Relaxed structures: Fm-3m Au(110) on P-62m CaAgP(10-10)

5 cells of Au(110) on 2 of CaAgP(10-10), with [001] along [0001]; the film is strained by +1.5% and −3.6% in the plane and +1.4% along its normal. The learned potential PET-MAD placed the film on the substrate, for up to three pairs of terminations. DFT then relaxed up to 6 Å on each side of the interface, with the rest of the substrate held and the rest of the film rigid, and the same atoms of each slab alone.

The interface (Ag24Au40Ca24P24), relaxed in r2SCAN+rVV10:
112
Lattice="4.1728 0 0 0 14.008 0 0 0 50.4" pbc="T T F"
Ca 4.171 1.841 7.693
Ca 4.171 8.846 7.693
P 2.083 0.095 8.145
P 2.083 7.099 8.145
Ag 2.081 4.626 8.78
Ag 2.081 11.63 8.78
P 0 3.505 10.071
Ca 4.17 6.436 10.101
P 0 10.509 10.071
Ca 4.17 13.44 10.101
Ag 2.085 1.778 10.168
Ag 2.085 8.783 10.168
Ag 2.085 4.391 11.683
Ag 2.085 11.395 11.683
P 2.085 0.011 12.186
P 2.085 7.015 12.186
Ca 0 2.057 12.633
Ca 0 9.061 12.633
Ca 0 5.559 13.695
Ca 0 12.563 13.695
P 2.086 3.502 14.175
P 2.086 10.506 14.175
Ag 2.086 0.879 14.674
Ag 2.086 7.883 14.674
P 0 0 16.197
Ca 0 2.889 16.197
Ag 2.086 5.245 16.197
P 0 7.004 16.197
Ca 0 9.893 16.197
Ag 2.086 12.249 16.197
Ag 2.086 0.879 17.72
Ag 2.086 7.883 17.72
P 2.086 3.502 18.219
P 2.086 10.506 18.219
Ca 0 5.559 18.699
Ca 0 12.563 18.699
Ca 0 2.057 19.76
Ca 0 9.061 19.76
P 2.086 0 20.241
P 2.086 7.004 20.241
Ag 2.086 4.381 20.74
Ag 2.086 11.385 20.74
Ag 2.086 1.744 22.263
P 0 3.502 22.263
Ca 0 6.391 22.263
Ag 2.086 8.747 22.263
P 0 10.506 22.263
Ca 0 13.395 22.263
Ag 2.086 4.381 23.785
Ag 2.086 11.385 23.785
P 2.086 0 24.284
P 2.086 7.004 24.284
Ca 0 2.057 24.765
Ca 0 9.061 24.765
Ca 0 5.576 25.826
Ca 0 12.517 25.809
P 2.087 3.512 26.276
P 2.087 10.48 26.357
Ag 2.087 0.882 26.729
Ag 2.086 7.907 26.852
P 0 0.008 28.224
Ag 2.087 12.311 28.244
Ca 0 2.872 28.284
Ag 2.087 5.292 28.254
P 0 6.993 28.367
Ca 0 9.883 28.524
Ag 2.087 0.987 29.668
Ag 2.085 7.752 29.94
P 2.087 3.452 30.135
P 2.087 10.739 30.392
Ca 0.001 5.34 30.808
Ca 0.001 12.8 30.779
Au 2.089 9.174 32.3
Au 2.087 0.727 32.454
Au 2.087 3.576 32.515
Au 2.087 6.47 32.605
Au 2.087 11.935 32.622
Au 0.001 2.162 33.867
Au 0.001 5.002 33.939
Au 0.001 7.829 33.884
Au 0.001 10.557 33.94
Au 0.001 13.389 33.928
Au 2.088 0.79 35.408
Au 2.088 3.573 35.377
Au 2.088 9.175 35.38
Au 2.088 6.375 35.465
Au 2.088 11.987 35.455
Au 0.001 2.181 36.861
Au 0.001 4.965 36.887
Au 0.001 7.781 36.855
Au 0.001 10.576 36.879
Au 0.001 13.394 36.874
Au 2.087 0.774 38.344
Au 2.087 3.575 38.344
Au 2.087 6.377 38.344
Au 2.087 9.178 38.344
Au 2.087 11.98 38.344
Au 0 2.175 39.778
Au 0 4.976 39.778
Au 0 7.778 39.778
Au 0 10.579 39.778
Au 0 13.381 39.778
Au 2.089 0.771 41.374
Au 2.089 3.573 41.374
Au 2.089 6.374 41.374
Au 2.089 9.176 41.374
Au 2.089 11.977 41.374
Au 0.005 2.171 42.664
Au 0.005 4.972 42.664
Au 0.005 7.774 42.664
Au 0.005 10.575 42.664
Au 0.005 13.377 42.664

The strained slab of Fm-3m Au(110) alone (Au40), relaxed in r2SCAN+rVV10:
40
Lattice="4.1728 0 0 0 14.008 0 0 0 24" pbc="T T F"
Au 2.09 0.769 6.961
Au 2.09 3.57 6.961
Au 2.09 6.372 6.961
Au 2.09 9.174 6.961
Au 2.09 11.975 6.961
Au 0.003 2.17 8.247
Au 0.003 4.971 8.247
Au 0.003 7.773 8.247
Au 0.003 10.574 8.247
Au 0.003 13.376 8.247
Au 2.087 0.768 9.831
Au 2.087 3.57 9.831
Au 2.087 6.372 9.831
Au 2.087 9.173 9.831
Au 2.087 11.975 9.831
Au 0.001 2.17 11.243
Au 0.001 4.971 11.243
Au 0.001 7.773 11.243
Au 0.001 10.574 11.243
Au 0.001 13.376 11.243
Au 2.087 0.769 12.754
Au 2.087 3.57 12.754
Au 2.087 6.372 12.754
Au 2.087 9.173 12.754
Au 2.087 11.975 12.754
Au 4.172 2.17 14.188
Au 4.172 4.971 14.188
Au 4.172 7.773 14.188
Au 4.172 10.574 14.188
Au 4.172 13.376 14.188
Au 2.088 0.766 15.784
Au 2.088 3.567 15.784
Au 2.088 6.369 15.784
Au 2.088 9.171 15.784
Au 2.088 11.972 15.784
Au 0.004 2.166 17.075
Au 0.004 4.967 17.075
Au 0.004 7.769 17.075
Au 0.004 10.57 17.075
Au 0.004 13.372 17.075

The interface (Ag24Au40Ca24P24), relaxed in r2SCAN+rVV10:
112
Lattice="4.1728 0 0 0 14.008 0 0 0 48" pbc="T T F"
P 0.003 0.016 6.827
Ca 4.172 2.828 6.836
P 0.003 7.02 6.827
Ca 4.172 9.832 6.836
Ag 2.088 5.462 6.977
Ag 2.088 12.466 6.977
Ag 2.083 0.912 8.303
Ag 2.083 7.916 8.303
P 2.087 3.493 8.707
P 2.087 10.497 8.707
Ca 4.172 5.591 9.311
Ca 4.172 12.595 9.311
Ca 4.172 2.028 10.338
Ca 4.172 9.032 10.338
P 2.086 -0.001 10.848
P 2.086 7.003 10.848
Ag 2.086 4.381 11.317
Ag 2.086 11.385 11.317
Ag 2.086 1.744 12.84
P 0 3.502 12.84
Ca 0 6.391 12.84
Ag 2.086 8.747 12.84
P 0 10.506 12.84
Ca 0 13.395 12.84
Ag 2.086 4.381 14.363
Ag 2.086 11.385 14.363
P 2.086 0 14.862
P 2.086 7.004 14.862
Ca 0 2.057 15.343
Ca 0 9.061 15.343
Ca 0 5.559 16.404
Ca 0 12.563 16.404
P 2.086 3.502 16.884
P 2.086 10.506 16.884
Ag 2.086 0.879 17.383
Ag 2.086 7.883 17.383
P 0 0 18.906
Ca 0 2.889 18.906
Ag 2.086 5.245 18.906
P 0 7.004 18.906
Ca 0 9.893 18.906
Ag 2.086 12.249 18.906
Ag 2.086 0.879 20.429
Ag 2.086 7.883 20.429
P 2.086 3.502 20.928
P 2.086 10.506 20.928
Ca 0 5.559 21.408
Ca 0 12.563 21.408
Ca 0 2.057 22.469
Ca 0 9.061 22.469
P 2.086 0 22.95
P 2.086 7.004 22.95
Ag 2.086 4.381 23.449
Ag 2.086 11.385 23.449
Ag 2.061 1.716 24.962
P 4.145 3.5 24.954
Ca 4.158 6.406 24.95
Ag 2.098 8.765 24.983
P 0.045 10.495 24.987
Ca 0.015 13.377 24.988
Ag 2.028 4.348 26.415
Ag 2.205 11.398 26.517
P 2.058 6.995 26.956
P 2.095 13.991 26.992
Ca 4.057 2.047 27.476
Ca 0.05 9.041 27.528
Ca 4.091 5.501 28.396
Ca 0.194 12.541 28.636
P 1.952 3.539 28.95
P 2.283 10.46 29.05
Ag 1.816 1.004 29.401
Ag 1.84 7.578 29.507
Au 3.905 3.345 30.52
Au 3.889 9.054 30.63
Au 3.096 11.697 31.033
Au 3.81 0.442 31.056
Au 3.75 6.285 31.112
Au 1.681 2.067 32.221
Au 1.666 4.822 32.237
Au 1.572 7.69 32.381
Au 1.248 10.416 32.555
Au 1.512 13.279 32.568
Au 3.719 3.477 33.7
Au 3.605 0.723 33.941
Au 3.568 6.223 33.947
Au 3.485 9.033 33.925
Au 3.515 11.881 33.94
Au 1.526 2.111 35.296
Au 1.498 4.844 35.329
Au 1.451 7.653 35.336
Au 1.458 10.479 35.409
Au 1.474 13.307 35.408
Au 3.566 0.679 36.845
Au 3.566 3.481 36.845
Au 3.566 6.282 36.845
Au 3.566 9.084 36.845
Au 3.566 11.885 36.845
Au 1.479 2.08 38.279
Au 1.479 4.881 38.279
Au 1.479 7.683 38.279
Au 1.479 10.485 38.279
Au 1.479 13.286 38.279
Au 3.568 0.676 39.875
Au 3.568 3.478 39.875
Au 3.568 6.279 39.875
Au 3.568 9.081 39.875
Au 3.568 11.883 39.875
Au 1.484 2.076 41.165
Au 1.484 4.877 41.165
Au 1.484 7.679 41.165
Au 1.484 10.481 41.165
Au 1.484 13.282 41.165

The interface (Ag24Au40Ca24P24), relaxed in r2SCAN+rVV10:
112
Lattice="4.1728 0 0 0 14.008 0 0 0 48" pbc="T T F"
Ag 2.085 1.207 6.616
Ag 2.085 8.211 6.616
P 2.087 3.642 6.882
P 2.087 10.646 6.882
Ca 0.001 5.488 7.141
Ca 0.001 12.492 7.141
Ca 4.171 2.212 8.425
Ca 4.171 9.216 8.425
P 2.086 6.979 8.825
P 2.086 13.983 8.825
Ag 2.081 4.417 9.372
Ag 2.081 11.421 9.372
Ca 4.172 6.405 10.842
Ca 4.172 13.409 10.842
Ag 2.087 1.753 10.873
P 0.002 3.528 10.939
Ag 2.087 8.757 10.873
P 0.002 10.532 10.939
Ag 2.086 4.381 12.384
Ag 2.086 11.385 12.384
P 2.086 0 12.883
P 2.086 7.004 12.883
Ca 0 2.057 13.363
Ca 0 9.061 13.363
Ca 0 5.559 14.425
Ca 0 12.563 14.425
P 2.086 3.502 14.905
P 2.086 10.506 14.905
Ag 2.086 0.879 15.404
Ag 2.086 7.883 15.404
P 0 0 16.927
Ca 0 2.889 16.927
Ag 2.086 5.245 16.927
P 0 7.004 16.927
Ca 0 9.893 16.927
Ag 2.086 12.249 16.927
Ag 2.086 0.879 18.45
Ag 2.086 7.883 18.45
P 2.086 3.502 18.949
P 2.086 10.506 18.949
Ca 0 5.559 19.429
Ca 0 12.563 19.429
Ca 0 2.057 20.49
Ca 0 9.061 20.49
P 2.086 0 20.971
P 2.086 7.004 20.971
Ag 2.086 4.381 21.469
Ag 2.086 11.385 21.469
Ag 2.086 1.744 22.992
P 0 3.502 22.992
Ca 0 6.391 22.992
Ag 2.086 8.747 22.992
P 0 10.506 22.992
Ca 0 13.395 22.992
Ag 2.091 4.379 24.517
Ag 2.094 11.356 24.495
P 2.066 6.998 25.025
P 2.101 13.994 24.967
Ca 0.043 2.046 25.491
Ca 4.157 9.047 25.527
Ca 0.028 12.513 26.471
Ca 4.158 5.541 26.577
P 2.14 3.442 27.037
P 2.145 10.481 27.067
Ag 2.22 0.872 27.457
Ag 1.956 7.886 27.578
Ag 2.092 5.217 28.831
Ag 2.095 12.409 28.858
P 0.019 13.927 28.9
P 3.945 7.259 29.014
Ca 0.331 2.683 29.218
Ca 0.263 10.07 29.231
Au 4.148 5.495 30.593
Au 2.897 0.258 30.961
Au 2.83 8.252 31.061
Au 2.657 3.22 31.316
Au 2.767 11.274 31.3
Au 0.739 9.836 32.449
Au 0.765 1.512 32.456
Au 0.716 12.723 32.464
Au 0.819 7.094 32.687
Au 0.671 4.3 32.851
Au 2.815 0.079 33.956
Au 2.844 8.536 34.045
Au 2.826 5.728 34.143
Au 2.862 11.314 34.122
Au 2.8 2.837 34.19
Au 0.716 1.432 35.53
Au 0.749 9.898 35.517
Au 0.755 12.696 35.513
Au 0.739 4.274 35.62
Au 0.739 7.113 35.585
Au 2.822 0.076 37.034
Au 2.822 2.878 37.034
Au 2.822 5.68 37.034
Au 2.822 8.481 37.034
Au 2.822 11.283 37.034
Au 0.734 1.478 38.468
Au 0.734 4.279 38.468
Au 0.734 7.081 38.468
Au 0.734 9.882 38.468
Au 0.734 12.684 38.468
Au 2.823 0.074 40.064
Au 2.823 2.875 40.064
Au 2.823 5.677 40.064
Au 2.823 8.479 40.064
Au 2.823 11.28 40.064
Au 0.74 1.473 41.354
Au 0.74 4.275 41.354
Au 0.74 7.077 41.354
Au 0.74 9.878 41.354
Au 0.74 12.68 41.354
